Relaxed point defects in Hf11N12 (P-1)

Each is one defect in a periodic cell, named by the atoms that it adds and removes. Nearby atoms may have rearranged, and its site needn't be the most stable one. Unless it was free, the lattice is the bulk crystal's, which may come from another functional.

Cl in place of one N atom (ClHf44N47), relaxed in r2SCAN:
92
Lattice="-1.597 7.9455 -6.7737 7.9668 1.5816 -6.7744 -0.0093 -3.2031 -13.5479" pbc="T T T"
N 6.37 6.327 -24.814
N 4.757 4.726 -22.599
Hf 6.385 3.163 -22.525
Hf 6.364 6.296 -22.517
N 6.275 3.077 -20.353
N 6.437 0.018 -20.295
Hf 4.756 1.413 -20.319
N 3.25 3.084 -20.328
Hf 4.757 4.743 -20.324
N 3.218 6.308 -20.297
N 6.284 6.366 -20.322
Hf 0 3.177 -18.156
Hf 6.408 3.198 -18.179
Hf 3.188 -0.075 -18.114
Hf 6.333 -0.071 -18.116
N 4.77 1.557 -18.064
Hf 3.139 3.171 -18.122
Hf 3.153 6.33 -18.141
Hf 6.371 6.306 -18.121
N 4.767 -1.624 -17.965
N 1.573 1.556 -18.049
N 1.579 4.746 -17.961
N 4.761 4.734 -18.045
N 6.388 3.161 -16.004
N 3.144 -0.056 -15.854
N -0.019 3.145 -15.91
N -0.014 -0.034 -15.804
N 6.382 -0.042 -15.836
Hf 4.779 1.556 -15.823
N 3.181 3.169 -15.839
Hf 4.782 4.73 -15.764
N -0.021 6.325 -15.813
N 3.165 6.322 -15.813
N 6.365 6.327 -15.809
Hf 4.745 7.955 -15.753
Hf 1.612 -1.646 -15.734
Hf 4.744 -1.633 -15.691
Hf 1.588 1.597 -15.728
Hf 1.554 4.698 -15.716
Hf 0.011 0.1 -13.558
Cl 5.555 2.431 -13.578
N 1.506 -1.576 -13.541
Hf 3.185 -0.159 -13.549
Hf 6.353 0.054 -13.542
N 1.614 1.529 -13.549
Hf 3.114 3.18 -13.545
N 1.652 4.801 -13.523
N 4.639 4.898 -13.536
Hf -0.024 6.194 -13.537
Hf 6.357 6.208 -13.543
Hf 3.177 6.501 -13.542
N 4.851 7.892 -13.547
Hf 6.355 9.506 -13.541
Hf 1.618 -1.645 -11.355
Hf 1.593 1.595 -11.374
Hf 1.608 7.977 -11.379
N -0.009 -0.029 -11.286
Hf 4.78 1.566 -11.343
N 3.182 3.177 -11.255
Hf 1.559 4.724 -11.335
Hf 4.783 4.733 -11.319
N -0.009 6.347 -11.276
N 3.171 6.34 -11.267
N 6.361 6.342 -11.28
Hf 4.744 7.968 -11.345
N 3.151 -0.052 -11.246
N 6.384 -0.041 -11.25
N -0.001 3.166 -11.193
N 6.39 3.183 -11.108
N 1.573 1.562 -9.059
N 4.763 1.562 -9.12
N 1.581 7.93 -9.132
Hf -0.018 0 -8.986
Hf 3.201 0.007 -8.985
Hf 3.193 3.129 -8.976
N 1.582 4.754 -9.036
N 4.774 4.759 -9.039
Hf -0.002 6.358 -8.975
Hf 3.147 6.385 -8.967
Hf -0.028 3.125 -8.942
Hf 6.334 3.107 -8.926
N 0.127 -0.105 -6.777
N 3.096 -0.068 -6.794
Hf 1.588 1.571 -6.776
N 0.057 3.214 -6.75
N 3.092 3.216 -6.766
Hf 1.584 4.887 -6.776
N -0.084 6.293 -6.791
Hf -0.02 0.002 -4.567
Hf -0.016 3.151 -4.56
N 1.577 1.568 -4.493
N -0.001 -0.01 -2.274
